Relaxed structures from a DFT study of one H2O molecule in amorphous SiO2 with one OH group to six Si (modelled as Si36O75H6)

They can include metastable forms, forms that only their symmetry keeps from distorting, and reference structures, such as a clean host or a free molecule. Many lattices were held, and may come from another functional. Learned potentials proposed many of the starting structures, and made any amorphous part.

A cell of the film with one added H2O (8 H, 76 O and 36 Si atoms), relaxed in r2SCAN+rVV10:
120
Lattice="11.6697 0.0801 -0.1627 0.0801 11.7104 -0.3259 -0.1618 -0.3244 12.2447" pbc="T T T"
O 9.534 11.695 -0.42
O 8.012 6.918 -0.206
O 2.015 2.771 -0.067
Si 1.749 1.212 0.224
Si 2.004 4.369 0.157
O 1.65 8.606 0.183
O 0.18 0.929 0.32
O 9.688 2.545 0.326
Si 5.427 2.568 0.45
O 7.032 2.667 0.606
O 4.949 1.044 0.74
Si 10.344 1.081 0.714
Si 8.326 7.087 1.359
O 4.707 3.529 1.522
O 2.48 0.71 1.575
O 9.773 6.391 1.648
O 2.299 4.688 1.71
H 9.446 3.694 1.78
Si 1.368 8.622 1.784
O 4.415 10.602 1.85
Si 4.041 0.45 1.958
O 8.446 8.591 1.976
O 0.421 9.897 2.088
O 7.102 6.342 2.168
O 0.633 7.21 2.153
O 10.358 0.937 2.322
Si 3.737 4.468 2.417
H 8.321 4.344 2.646
O 4.478 5.876 2.568
O 2.753 8.711 2.624
O 9.102 3.776 2.682
Si 10.959 6.772 2.716
O 5.372 8.316 2.668
Si 4.191 9.393 2.902
H 0.498 10.436 2.889
Si 5.743 6.772 2.965
O 4.34 1.226 3.325
Si 9.031 8.82 3.49
O 11.238 5.473 3.609
O 10.416 7.996 3.636
Si 10.734 1.333 3.848
O 3.465 3.721 3.812
O 9.244 10.361 3.847
O 11.164 2.874 4.024
Si 3.874 2.29 4.433
O 4.274 9.943 4.431
O 0.39 0.372 4.456
Si 10.655 4.312 4.562
O 5.993 6.547 4.551
O 8.015 8.19 4.562
O 7.036 0.005 4.897
O 9.518 1.046 4.878
Si 8.669 11.465 4.891
O 9.095 4.463 5.042
O 2.603 1.714 5.235
O 5.176 2.5 5.349
Si 7.032 7.357 5.5
H 6.343 0.123 5.56
Si 1.464 0.655 5.657
O 2.255 10.96 5.735
Si 3.782 10.418 5.895
O 11.439 4.524 5.997
Si 8.304 4.763 6.415
O 7.793 6.288 6.426
O 6.285 8.409 6.439
O 8.869 10.996 6.44
O 7.091 3.741 6.645
Si 5.553 3.28 6.701
O 4.633 -0.056 6.78
O 4.553 4.552 6.812
O 0.684 1.291 6.91
O 3.918 9.232 6.995
Si 10.976 4.624 7.533
Si 5.186 8.407 7.616
O 9.35 4.646 7.656
O 11.079 10.282 7.695
Si 9.769 11.237 7.758
O 5.375 2.214 7.91
O 2.423 5.776 7.905
O 1.061 8.117 7.886
Si 4.012 5.488 8.012
O 4.743 6.915 8.004
O 10.118 1.096 8.083
Si 4.722 0.773 8.2
Si -0.084 1.677 8.269
O 11.535 5.935 8.262
O 11.508 3.34 8.354
Si 1.257 6.66 8.582
Si 0.627 9.485 8.642
O 1.902 10.483 8.66
O 3.242 0.955 8.838
O 5.883 9.08 8.896
H 8.215 5.703 9.04
O 9.004 10.931 9.14
O 5.607 -0.027 9.269
O 4.338 4.616 9.321
O 0.72 1.108 9.545
O 7.383 5.855 9.513
Si 2.06 0.217 9.645
Si 5.751 10.349 9.882
O 1.527 6.913 10.163
O 0.229 9.165 10.188
Si 8.381 11.473 10.528
O 7.966 1.361 10.672
O 4.428 10.045 10.735
O 7.063 10.583 10.808
Si 4.479 4.327 10.882
Si 7.278 5.43 11.061
Si 0.613 7.882 11.123
H 3.888 10.736 11.139
O 2.303 0.081 11.245
O 4.831 2.757 11.206
H -0.021 4.309 11.201
O 8.119 4.035 11.281
O 10.875 7.281 11.379
O 5.714 5.21 11.455
O 3.063 4.694 11.561
Si 8.107 2.512 11.808
H 10.948 6.454 11.881
O 0.389 4.65 12.008

A cell of the film with one added H2O (8 H, 76 O and 36 Si atoms), relaxed in r2SCAN+rVV10:
120
Lattice="11.6697 0.0801 -0.1627 0.0801 11.7104 -0.3259 -0.1618 -0.3244 12.2447" pbc="T T T"
O 9.549 11.499 -0.373
O 1.984 2.832 -0.06
O 8.054 6.756 -0.077
H 11.554 4.766 -0.01
Si 1.973 4.453 0.053
Si 1.623 1.298 0.237
O 1.582 8.526 0.199
O 0.039 1.061 0.296
Si 5.246 2.538 0.469
O 9.415 2.301 0.593
O 6.843 2.502 0.645
Si 10.27 0.916 0.801
O 4.692 1.033 0.754
H 10.329 3.499 0.972
O 10.868 4.295 1.161
H 10.221 4.983 1.418
O 4.595 3.541 1.537
Si 8.199 7.067 1.491
O 2.231 4.785 1.624
O 2.245 0.804 1.658
Si 1.218 8.618 1.774
O 4.149 10.6 1.822
Si 3.791 0.46 1.995
O 9.578 6.351 2.01
O 8.391 8.612 1.984
O 0.283 9.927 1.977
O 6.918 6.416 2.245
O 0.439 7.252 2.196
O 10.381 0.756 2.401
Si 3.595 4.474 2.413
O 5.165 8.334 2.626
O 4.348 5.851 2.697
O 2.545 8.721 2.701
H 0.385 10.495 2.753
Si 10.858 6.863 2.917
Si 3.994 9.404 2.9
Si 5.564 6.823 3.036
O 4.189 1.181 3.361
Si 8.917 8.921 3.507
O 11.041 2.939 3.832
O 3.249 3.665 3.763
O 11.25 5.601 3.827
O 10.32 8.138 3.76
O 9.072 10.474 3.829
Si 10.764 1.343 3.861
Si 3.795 2.307 4.438
O 4.164 9.968 4.413
O 0.458 0.474 4.474
O 7.854 8.307 4.536
Si 10.723 4.309 4.629
O 5.807 6.709 4.635
O 9.121 4.41 4.943
O 9.596 1.087 4.952
Si 8.681 11.558 4.979
O 7.085 0.343 5.162
O 5.167 2.579 5.221
O 2.635 1.747 5.403
Si 6.964 7.423 5.518
H 6.336 0.04 5.695
Si 1.463 0.698 5.741
O 2.201 10.98 5.818
Si 3.719 10.4 5.904
O 11.477 4.328 6.061
Si 8.306 4.762 6.308
O 7.819 6.292 6.266
O 8.966 10.96 6.467
Si 5.555 3.263 6.617
O 7.081 3.763 6.56
O 6.341 8.435 6.589
O 4.616 -0.109 6.77
O 4.52 4.501 6.774
O 0.611 1.342 6.931
O 3.873 9.164 6.938
Si 10.961 4.58 7.576
O 9.332 4.656 7.572
Si 5.116 8.37 7.635
O 11.18 10.287 7.702
O 5.403 2.171 7.805
Si 9.843 11.193 7.804
O 2.409 5.704 7.914
O 4.723 6.852 7.944
O 1.121 8.103 7.891
Si 4 5.425 7.987
Si 4.801 0.726 8.178
O 10.139 1.059 8.209
O 11.521 5.946 8.19
Si -0.077 1.677 8.347
O 11.436 3.329 8.459
Si 1.26 6.629 8.571
Si 0.708 9.472 8.663
O 1.996 10.449 8.726
O 3.392 0.874 8.964
O 5.639 9.011 9.003
O 5.823 -0.093 9.117
H 8.302 5.47 9.11
O 9.081 10.821 9.173
O 4.397 4.57 9.287
O 0.839 1.106 9.525
O 7.515 5.73 9.614
Si 2.147 0.18 9.732
Si 5.777 10.37 9.844
O 1.538 6.892 10.145
O 0.259 9.156 10.195
Si 8.426 11.328 10.555
O 4.446 10.426 10.732
O 7.962 1.212 10.754
O 7.1 10.438 10.776
Si 4.48 4.308 10.858
Si 0.593 7.837 11.097
O 4.747 2.724 11.205
Si 7.318 5.302 11.15
O 2.196 0.093 11.343
O 10.858 7.193 11.282
O 8.072 3.864 11.414
H 11.043 6.243 11.42
H 4.387 11.108 11.418
O 3.078 4.74 11.502
O 5.731 5.144 11.465
O 0.431 4.719 11.735
Si 7.961 2.34 11.919

A cell of the film with one added H2O (8 H, 76 O and 36 Si atoms), relaxed in r2SCAN+rVV10:
120
Lattice="12.0737 -0.1073 0.0112 -0.1102 12.2191 0.2477 0.0128 0.2441 11.6212" pbc="T T T"
O 5.652 4.128 0.248
O 10.55 4.162 0.219
Si 4.085 4.456 0.215
Si 11.999 3.48 0.317
O 5.123 8.584 0.618
O 11.812 1.944 0.73
O 7.664 2.504 0.682
Si 11.197 7.607 0.663
O 2.578 9.215 0.768
O 5.741 0.665 0.929
Si 7.34 0.935 0.906
Si 7.13 4.011 0.874
O 7.729 8.439 0.914
O 10.334 8.835 1.259
O 0.814 4.361 1.448
Si 3.98 9.185 1.567
O 3.463 4.292 1.698
O 3.271 0.733 1.808
H 0.084 6.005 1.833
O 11.816 6.805 1.945
O 10.262 12.154 1.913
Si 4.716 0.024 1.999
Si 11.443 1.068 2.037
Si 8.873 8.79 1.963
O 4.437 10.66 2.044
O 7.954 0.538 2.377
O 7.117 4.472 2.416
O 0.718 0.418 2.475
Si 2.066 4.108 2.484
O 8.515 10.237 2.557
Si 2.134 1.034 2.907
O 3.769 8.235 2.858
Si 9.053 11.707 2.891
O 1.981 2.628 3.107
O 8.887 7.67 3.131
H 0.734 7.831 3.094
O 10.873 2.037 3.208
O 5.267 0.36 3.475
O 1.908 5.192 3.643
O 1.209 8.435 3.705
Si 7.301 3.931 3.928
O 6.268 2.719 4.14
O 8.815 3.418 4.11
Si 2.767 8.289 4.133
O 2.485 0.307 4.303
O 9.613 11.7 4.408
Si 10.25 2.795 4.489
Si 9.459 7.651 4.648
Si 5.712 1.328 4.688
H 0.422 9.8 4.671
O 10.657 6.576 4.757
H 0.915 11.253 4.778
O 11.242 4.012 4.885
O 6.965 5.108 4.966
O 10.022 9.118 5.005
O 3.083 9.62 4.987
O 3.034 7.002 5.075
Si 2.228 5.607 5.191
O 0.282 10.63 5.168
O 6.834 0.58 5.592
O 4.391 1.597 5.595
Si 9.578 10.563 5.566
Si 11.327 5.428 5.671
O 8.276 7.274 5.668
O 5.472 10.493 5.665
Si 3.072 0.679 5.771
O 10.086 1.823 5.774
O 3.137 4.504 5.92
O 0.808 5.84 5.939
O 8.017 10.466 6.008
Si 7.234 6.15 6.168
Si 3.988 10.128 6.209
Si 6.686 11.275 6.385
O 1.904 1.509 6.496
O 5.847 6.858 6.583
H 2.849 4.043 6.719
O 3.35 11.517 6.768
H 0.657 10.47 6.859
O 10.376 10.924 6.916
O 10.543 5.367 7.082
O 4.194 8.951 7.293
Si 10.184 1.943 7.392
O 7.903 5.375 7.434
Si 5.321 7.865 7.737
O 11.751 2.185 7.75
O 1.046 10.353 7.761
Si 1.214 1.84 7.916
O 9.313 3.198 7.908
Si 9.319 4.812 7.979
O 6.496 11.256 8.014
O 9.593 0.626 8.121
O 6.653 8.667 8.222
Si 9.925 11.279 8.435
O 2.079 3.089 8.503
O 1.314 0.537 8.838
O 4.584 6.962 8.848
Si 7.138 10.05 8.906
O 8.738 10.3 8.936
Si 0.721 11.197 9.082
O 2.359 5.609 9.252
O 11.192 11.088 9.403
O 9.556 5.27 9.501
Si 2.111 4.093 9.765
Si 3.353 6.764 9.852
O 2.588 8.152 10.076
O 1.525 10.552 10.311
O 0.678 3.966 10.507
O 6.656 10.011 10.468
O 6.643 7.365 10.609
O 3.305 3.708 10.807
H 7.085 6.593 10.999
Si 1.766 9.152 11.039
Si 9.615 5.473 11.085
O 8.029 0.319 11.342
O 3.853 6.208 11.301
O 0.335 8.472 11.349
H 7.451 11.755 11.26
O 10.195 6.937 11.408
Si 6.542 8.711 11.476
O 8.11 5.283 11.677

A cell of the film with one added H2O (8 H, 76 O and 36 Si atoms), relaxed in r2SCAN+rVV10:
120
Lattice="12.0737 -0.1073 0.0112 -0.1102 12.2191 0.2477 0.0128 0.2441 11.6212" pbc="T T T"
O 10.527 4.111 0.235
O 5.636 4.18 0.205
Si 4.063 4.492 0.184
Si 11.996 3.468 0.323
O 5.146 8.61 0.645
O 11.86 1.918 0.705
O 7.617 2.511 0.679
Si 11.224 7.572 0.662
O 2.6 9.242 0.798
O 5.696 0.682 0.948
Si 7.296 0.939 0.898
Si 7.102 4.026 0.855
O 7.752 8.387 0.898
O 10.349 8.8 1.242
O 0.796 4.345 1.467
Si 3.998 9.195 1.602
O 3.446 4.253 1.659
O 3.224 0.673 1.843
H 0.098 5.978 1.849
Si 8.89 8.762 1.946
O 10.248 12.158 1.855
Si 4.694 0.026 2.034
Si 11.441 1.054 2.008
O 11.824 6.776 1.955
O 4.475 10.654 2.1
O 7.938 0.517 2.351
O 7.066 4.484 2.399
O 0.675 0.387 2.517
Si 2.066 4.068 2.478
O 8.525 10.219 2.513
Si 9.051 11.697 2.839
O 3.745 8.243 2.886
Si 2.098 0.984 2.957
O 10.841 2.047 3.145
O 1.964 2.594 3.104
O 8.9 7.652 3.125
H 0.72 7.82 3.134
O 5.254 0.394 3.498
O 1.954 5.16 3.64
O 1.17 8.398 3.785
Si 7.297 3.959 3.91
O 8.824 3.472 4.053
O 6.292 2.736 4.173
Si 2.741 8.299 4.162
O 2.473 0.304 4.357
Si 10.24 2.809 4.431
O 9.637 11.683 4.353
Si 9.478 7.653 4.639
Si 5.693 1.358 4.714
O 11.259 4.004 4.835
O 10.67 6.573 4.765
O 6.985 5.145 4.945
O 10.05 9.134 4.947
O 3.055 9.623 5.026
O 3.027 7.002 5.1
Si 2.262 5.583 5.183
Si 9.563 10.561 5.524
O 6.796 0.575 5.614
O 4.368 1.653 5.601
O 5.509 10.428 5.628
O 10.057 1.838 5.713
Si 11.333 5.399 5.652
O 8.294 7.305 5.671
H 0.273 8.615 5.697
Si 3.083 0.678 5.802
O 3.18 4.514 5.943
O 0.825 5.801 5.928
O 8.025 10.482 5.99
Si 7.252 6.169 6.162
Si 4.02 10.127 6.202
Si 6.675 11.261 6.374
O 1.939 1.483 6.585
O 5.854 6.851 6.586
H 2.868 3.996 6.696
O 0.279 8.518 6.667
H 0.782 7.706 6.832
O 10.439 10.906 6.831
O 3.487 11.546 6.775
O 10.566 5.316 7.07
Si 10.165 1.932 7.332
O 4.209 8.952 7.297
O 7.928 5.386 7.419
H 0.786 9.882 7.376
O 11.728 2.184 7.694
Si 5.325 7.856 7.741
O 1.165 10.716 7.763
Si 1.194 1.891 7.947
O 9.286 3.172 7.876
O 9.588 0.592 8.027
Si 9.326 4.786 7.967
O 6.498 11.217 8.003
O 6.671 8.633 8.227
Si 9.957 11.255 8.353
O 2.01 3.207 8.457
O 4.564 6.967 8.85
Si 7.17 10.023 8.888
O 8.771 10.269 8.851
O 1.272 0.68 9.001
Si 0.732 11.327 9.173
O 2.285 5.719 9.267
O 11.19 11.097 9.372
O 9.569 5.226 9.495
Si 2.07 4.182 9.74
Si 3.33 6.834 9.864
O 2.617 8.259 10.066
O 1.465 10.628 10.422
O 0.658 4.018 10.512
O 6.71 9.99 10.46
O 6.596 7.344 10.621
O 3.296 3.779 10.735
H 7.073 6.582 10.989
Si 9.624 5.439 11.082
Si 1.772 9.203 11.077
H 7.402 11.758 11.243
O 7.966 0.335 11.315
O 3.803 6.261 11.317
O 10.243 6.892 11.392
O 0.376 8.447 11.368
Si 6.551 8.699 11.479
O 8.112 5.281 11.669

A cell of the film with one added H2O (8 H, 76 O and 36 Si atoms), relaxed in r2SCAN+rVV10:
120
Lattice="12.0737 -0.1073 0.0112 -0.1102 12.2191 0.2477 0.0128 0.2441 11.6212" pbc="T T T"
Si 4.04 4.522 0.249
Si 11.952 3.496 0.343
O 10.478 4.133 0.264
O 5.604 4.169 0.297
Si 11.2 7.571 0.617
O 11.823 1.94 0.699
O 7.621 2.52 0.675
O 5.14 8.658 0.657
O 2.567 9.152 0.828
O 5.72 0.674 0.936
Si 7.317 0.944 0.891
Si 7.102 4.031 0.871
O 7.739 8.377 0.906
O 10.336 8.81 1.186
O 0.747 4.358 1.5
Si 3.976 9.204 1.619
O 3.403 4.364 1.726
H 0.057 5.981 1.83
O 3.262 0.797 1.852
O 11.793 6.786 1.912
Si 8.896 8.761 1.931
O 10.277 12.143 1.872
Si 4.693 0.058 2.02
Si 11.447 1.065 2.009
O 4.376 10.703 2.06
O 7.965 0.523 2.341
O 7.149 4.494 2.412
O 0.712 0.439 2.493
Si 2.016 4.13 2.519
O 8.532 10.218 2.5
Si 9.065 11.69 2.841
O 3.794 8.289 2.937
Si 2.117 1.052 2.961
O 8.934 7.651 3.107
H 0.748 7.844 3.076
O 10.836 2.043 3.154
O 1.958 2.656 3.156
O 5.281 0.371 3.487
O 1.846 5.221 3.675
O 1.194 8.457 3.69
Si 7.324 3.954 3.925
O 6.32 2.716 4.125
O 8.847 3.478 4.134
Si 2.724 8.35 4.168
O 2.49 0.343 4.348
O 9.627 11.667 4.362
Si 10.268 2.797 4.46
Si 9.495 7.635 4.629
Si 5.729 1.345 4.691
O 10.679 6.548 4.755
O 11.303 3.984 4.855
O 6.949 5.121 4.958
O 10.044 9.112 4.966
O 3.024 9.668 5.048
O 2.99 7.058 5.122
Si 2.236 5.642 5.202
Si 9.555 10.538 5.528
O 6.829 0.58 5.607
O 4.407 1.661 5.583
O 8.302 7.266 5.646
O 10.109 1.808 5.732
Si 11.335 5.39 5.66
O 5.469 10.483 5.665
Si 3.098 0.716 5.792
O 3.224 4.611 5.931
O 0.813 5.826 5.993
O 8.01 10.461 5.989
H 2.967 3.721 6.203
Si 7.242 6.16 6.158
Si 3.979 10.162 6.234
Si 6.679 11.269 6.385
O 1.988 1.613 6.542
O 5.861 6.879 6.576
O 10.433 10.893 6.832
O 3.426 11.583 6.808
O 10.541 5.288 7.06
H 0.599 7.243 7.341
O 4.199 8.976 7.313
Si 10.191 1.909 7.352
O 7.907 5.366 7.418
O 11.75 2.167 7.731
Si 5.319 7.873 7.735
H 0.804 9.53 7.687
O 0.145 7.953 7.829
O 1.184 10.435 7.797
Si 1.223 1.874 7.942
O 9.284 3.142 7.872
Si 9.305 4.757 7.958
O 6.522 11.239 8.016
O 9.624 0.571 8.058
O 6.66 8.651 8.235
Si 9.976 11.229 8.36
O 2.015 3.126 8.588
H 0.056 7.626 8.736
O 1.339 0.552 8.841
O 4.562 6.958 8.826
Si 7.176 10.032 8.898
O 8.782 10.254 8.864
Si 0.77 11.217 9.139
O 2.294 5.695 9.289
O 11.226 11.039 9.351
O 9.558 5.195 9.486
Si 2.055 4.17 9.8
Si 3.345 6.82 9.858
O 2.623 8.242 10.059
O 0.616 4.086 10.541
O 6.72 10.009 10.47
O 1.485 10.61 10.45
O 6.557 7.368 10.625
O 3.247 3.787 10.843
H 7.027 6.598 10.985
Si 9.587 5.44 11.068
Si 1.773 9.167 11.08
H 7.434 11.77 11.234
O 7.995 0.35 11.305
O 3.832 6.274 11.316
O 10.212 6.9 11.341
O 0.353 8.411 11.293
Si 6.538 8.719 11.489
O 8.067 5.291 11.637

A cell of the film with one added H2O (8 H, 76 O and 36 Si atoms), relaxed in r2SCAN+rVV10:
120
Lattice="12.0737 -0.1073 0.0112 -0.1102 12.2191 0.2477 0.0128 0.2441 11.6212" pbc="T T T"
O 5.651 4.191 0.24
Si 4.073 4.477 0.212
Si 11.999 3.442 0.34
O 10.538 4.108 0.27
O 5.131 8.534 0.645
O 11.84 1.887 0.697
Si 11.223 7.557 0.653
O 7.654 2.586 0.847
O 2.616 9.265 0.78
Si 7.371 0.993 0.937
Si 7.104 4.087 0.925
O 7.73 8.363 0.909
O 5.766 0.738 0.974
O 10.327 8.76 1.244
O 0.807 4.304 1.485
Si 4.016 9.2 1.587
O 3.458 4.259 1.691
O 3.281 0.688 1.845
H 0.092 5.941 1.828
O 11.808 6.735 1.932
O 10.305 12.076 1.885
Si 4.754 0.031 2.011
Si 11.466 1.012 2.006
Si 8.873 8.72 1.954
O 4.533 10.668 2.018
O 7.998 0.474 2.361
O 0.728 0.383 2.493
Si 2.077 4.062 2.505
O 7.038 4.586 2.458
O 8.538 10.168 2.558
Si 2.144 0.981 2.95
O 3.766 8.297 2.902
Si 9.09 11.64 2.855
O 10.852 1.997 3.145
O 1.999 2.585 3.131
O 8.888 7.609 3.136
H 0.723 7.824 3.082
O 5.287 0.339 3.505
O 1.936 5.155 3.658
O 1.174 8.46 3.67
Si 7.294 3.947 3.922
O 8.824 3.446 4.016
O 6.301 2.698 4.129
Si 2.707 8.337 4.138
O 2.5 0.286 4.349
Si 10.24 2.789 4.405
O 9.659 11.634 4.383
Si 5.709 1.331 4.701
Si 9.457 7.6 4.651
O 11.259 3.975 4.823
O 10.647 6.528 4.791
O 6.98 5.056 5.033
O 10.022 9.074 4.999
O 3.021 9.65 5.027
O 2.982 7.039 5.075
Si 2.24 5.616 5.195
Si 9.553 10.51 5.542
O 6.806 0.574 5.64
O 4.39 1.623 5.604
O 10.048 1.828 5.701
Si 11.333 5.361 5.663
O 8.271 7.25 5.684
O 5.479 10.443 5.667
Si 3.087 0.671 5.798
O 0.807 5.778 5.948
O 3.195 4.569 5.953
O 8.02 10.479 6.034
Si 7.234 6.127 6.205
Si 3.978 10.12 6.217
Si 6.663 11.255 6.391
O 1.93 1.49 6.556
O 5.836 6.817 6.605
H 2.89 4.064 6.718
O 3.43 11.534 6.811
O 10.455 10.83 6.86
O 10.546 5.232 7.074
H 0.337 10.423 7.115
Si 10.173 1.911 7.311
O 4.181 8.932 7.293
O 7.914 5.366 7.479
O 11.724 2.174 7.693
Si 5.306 7.846 7.739
O 1.061 10.528 7.749
Si 1.198 1.876 7.932
O 9.238 3.111 7.889
O 9.587 0.562 7.993
Si 9.311 4.741 7.991
O 6.492 11.244 8.031
O 6.653 8.652 8.178
Si 9.933 11.223 8.373
O 2.022 3.158 8.492
H 6.66 0.833 8.59
H 7.599 2.062 8.66
O 1.264 0.621 8.934
O 4.569 6.963 8.865
Si 7.136 10.009 8.914
O 8.742 10.257 8.867
Si 0.713 11.275 9.145
O 6.953 1.553 9.175
O 2.311 5.668 9.276
O 11.174 11.082 9.38
O 9.567 5.14 9.525
Si 2.085 4.142 9.77
Si 3.333 6.801 9.872
O 2.606 8.213 10.08
O 1.513 10.592 10.346
O 6.64 9.937 10.448
H 7.754 0.793 10.453
O 0.662 3.991 10.528
O 6.627 7.32 10.6
O 3.302 3.746 10.779
H 7.091 6.559 10.985
Si 9.634 5.424 11.103
Si 1.787 9.188 11.072
O 8.088 0.476 11.335
O 3.808 6.236 11.326
O 10.272 6.881 11.342
O 0.372 8.483 11.386
Si 6.536 8.665 11.476
O 8.128 5.31 11.715

A cell of the film with one added H2O (8 H, 76 O and 36 Si atoms), relaxed in r2SCAN+rVV10:
120
Lattice="12.0737 -0.1073 0.0112 -0.1102 12.2191 0.2477 0.0128 0.2441 11.6212" pbc="T T T"
O 10.572 4.087 0.248
O 5.673 4.244 0.206
Si 4.084 4.465 0.182
Si 12.016 3.388 0.313
O 5.193 8.508 0.602
O 11.819 1.839 0.684
O 2.698 9.296 0.724
Si 11.271 7.487 0.769
O 5.742 0.748 0.891
Si 7.344 1.031 0.86
O 7.622 2.621 0.902
Si 7.106 4.129 0.937
O 7.793 8.285 0.871
O 0.843 4.23 1.456
O 10.384 8.639 1.461
Si 4.086 9.189 1.545
O 3.488 4.203 1.661
O 3.259 0.583 1.78
H 0.169 5.807 1.829
O 10.281 12.054 1.866
Si 4.771 0.017 1.95
Si 11.451 0.988 2.01
O 11.884 6.597 1.979
Si 8.854 8.666 1.994
O 4.631 10.644 1.986
O 7.954 0.431 2.268
O 0.708 0.336 2.476
Si 2.111 3.993 2.478
O 7.013 4.64 2.465
O 8.506 10.127 2.567
Si 9.039 11.615 2.818
Si 2.147 0.905 2.904
O 3.811 8.28 2.85
O 10.855 1.976 3.149
O 2.037 2.511 3.087
H 0.759 7.734 3.084
O 8.752 7.573 3.191
O 5.289 0.38 3.434
O 1.958 5.077 3.636
O 1.215 8.426 3.602
Si 7.293 3.966 3.912
O 8.816 3.432 3.953
O 6.285 2.73 4.122
Si 2.745 8.305 4.083
O 2.514 0.219 4.303
O 9.618 11.648 4.338
Si 10.222 2.785 4.394
Si 5.71 1.338 4.658
Si 9.408 7.593 4.67
O 11.232 3.977 4.817
O 10.609 6.528 4.768
O 10 9.074 4.947
O 7.036 5.062 5.049
O 3.011 6.995 5.004
O 3.044 9.616 4.98
Si 2.243 5.588 5.16
Si 9.532 10.512 5.486
O 6.815 0.572 5.575
O 4.384 1.592 5.561
Si 11.318 5.373 5.641
O 5.473 10.458 5.638
Si 3.086 0.638 5.75
O 10.012 1.839 5.694
O 8.273 7.272 5.764
O 0.8 5.795 5.881
O 3.179 4.562 5.967
O 8.013 10.477 6.008
Si 7.246 6.118 6.245
Si 3.98 10.103 6.182
Si 6.659 11.269 6.369
O 1.921 1.471 6.483
O 5.824 6.773 6.626
H 2.854 4.042 6.712
O 10.469 10.847 6.776
O 3.402 11.503 6.782
O 10.559 5.277 7.069
H 0.384 10.329 7.051
Si 10.158 1.917 7.306
O 4.176 8.912 7.255
O 7.925 5.362 7.516
O 11.731 2.126 7.659
Si 5.29 7.829 7.732
O 1.079 10.402 7.721
Si 1.204 1.832 7.874
O 9.304 3.143 7.909
O 9.576 0.553 7.963
Si 9.342 4.758 8.005
O 6.499 11.231 7.998
O 6.636 8.637 8.163
Si 9.937 11.228 8.277
O 2.041 3.098 8.46
O 1.291 0.551 8.843
O 8.769 10.22 8.787
O 4.537 6.978 8.873
Si 7.14 10.005 8.861
Si 0.727 11.212 9.077
O 2.303 5.618 9.244
O 11.178 11.052 9.291
O 9.61 5.197 9.53
Si 2.106 4.086 9.737
Si 3.291 6.774 9.856
O 2.518 8.162 10.07
O 1.468 10.556 10.329
O 6.739 9.912 10.426
O 0.692 3.907 10.506
O 6.67 7.29 10.543
H 9.38 10.251 10.646
O 3.342 3.721 10.737
H 7.122 6.521 10.926
Si 9.669 5.427 11.114
Si 1.784 9.177 11.087
O 8.033 0.722 11.152
O 3.763 6.22 11.316
O 10.319 6.875 11.401
Si 6.6 8.625 11.436
O 9.344 10.796 11.446
H 8.438 12.096 11.357
O 0.381 8.516 11.522
O 8.165 5.317 11.73
H 10.255 11.014 11.687

A cell of the film with one added H2O (8 H, 76 O and 36 Si atoms), relaxed in r2SCAN+rVV10:
120
Lattice="12.0737 -0.1073 0.0112 -0.1102 12.2191 0.2477 0.0128 0.2441 11.6212" pbc="T T T"
O 5.554 4.226 0.344
O 10.431 4.178 0.322
Si 3.988 4.568 0.302
Si 11.906 3.544 0.405
O 7.566 2.573 0.74
Si 11.152 7.62 0.693
O 5.093 8.706 0.717
O 11.781 1.988 0.766
Si 7.047 4.085 0.931
O 2.524 9.217 0.892
O 5.651 0.742 1.001
Si 7.25 0.999 0.953
O 7.693 8.425 0.967
O 10.289 8.86 1.261
O 0.699 4.408 1.562
O 10.318 -0.012 1.677
Si 3.934 9.256 1.682
O 3.353 4.391 1.778
O 3.188 0.821 1.911
H 0.007 6.027 1.901
O 11.741 6.83 1.987
Si 8.844 8.813 1.997
Si 4.632 0.111 2.084
Si 11.385 1.118 2.073
O 4.346 10.751 2.127
O 7.895 0.571 2.403
O 7.078 4.549 2.472
O 0.638 0.48 2.573
Si 1.968 4.17 2.579
O 8.477 10.27 2.561
Si 9.002 11.746 2.898
Si 2.051 1.089 3.025
O 3.749 8.338 2.998
H 0.7 7.89 3.14
O 10.775 2.103 3.213
O 1.9 2.695 3.213
O 8.878 7.705 3.176
O 5.215 0.437 3.55
O 1.808 5.26 3.736
O 1.149 8.507 3.747
Si 7.263 4.014 3.986
O 6.258 2.779 4.198
O 8.787 3.539 4.185
Si 2.677 8.399 4.228
O 2.434 0.385 4.411
O 9.573 11.728 4.417
Si 10.207 2.859 4.517
Si 9.441 7.695 4.697
Si 5.667 1.406 4.757
O 10.628 6.611 4.827
O 11.243 4.046 4.91
O 6.899 5.186 5.017
O 9.99 9.174 5.025
O 2.977 9.716 5.109
O 2.943 7.105 5.18
Si 2.19 5.688 5.263
O 4.343 1.716 5.65
Si 9.504 10.602 5.585
O 6.766 0.639 5.673
Si 11.285 5.447 5.723
O 8.249 7.33 5.716
O 5.417 10.536 5.729
O 10.045 1.875 5.793
Si 3.038 0.764 5.855
O 3.178 4.662 6
O 7.959 10.527 6.049
O 0.764 5.875 6.051
Si 7.191 6.219 6.222
H 2.922 3.773 6.273
Si 3.928 10.213 6.296
Si 6.625 11.327 6.448
O 1.923 1.658 6.6
O 5.807 6.93 6.644
O 10.384 10.955 6.888
O 3.371 11.632 6.871
O 10.495 5.339 7.126
Si 10.13 1.965 7.413
O 4.146 9.028 7.377
O 7.86 5.423 7.479
H 0.545 7.278 7.457
O 11.691 2.21 7.794
Si 5.265 7.926 7.802
H 0.754 9.578 7.766
O 9.232 3.2 7.943
O 0.086 7.999 7.922
O 1.133 10.484 7.869
Si 1.165 1.925 8.002
Si 9.256 4.814 8.023
O 9.556 0.626 8.112
O 6.471 11.293 8.079
O 6.608 8.704 8.297
Si 9.921 11.287 8.415
O 1.956 3.184 8.636
H -0.039 7.686 8.829
O 1.293 0.607 8.906
O 4.508 7.015 8.896
O 8.733 10.304 8.918
Si 7.127 10.084 8.959
Si 0.716 11.274 9.205
O 2.237 5.753 9.35
O 11.171 11.107 9.409
O 9.508 5.258 9.55
Si 2.004 4.224 9.852
Si 3.288 6.875 9.924
O 2.571 8.299 10.128
O 6.674 10.059 10.532
O 1.422 10.665 10.521
O 0.57 4.131 10.603
O 6.512 7.417 10.685
O 3.203 3.838 10.885
H 6.982 6.647 11.046
Si 9.54 5.492 11.134
Si 1.722 9.225 11.151
H 7.363 11.82 11.299
O 7.922 0.402 11.366
O 3.77 6.324 11.382
O 10.167 6.95 11.412
O 0.308 8.461 11.373
Si 6.492 8.768 11.549
O 8.021 5.343 11.705
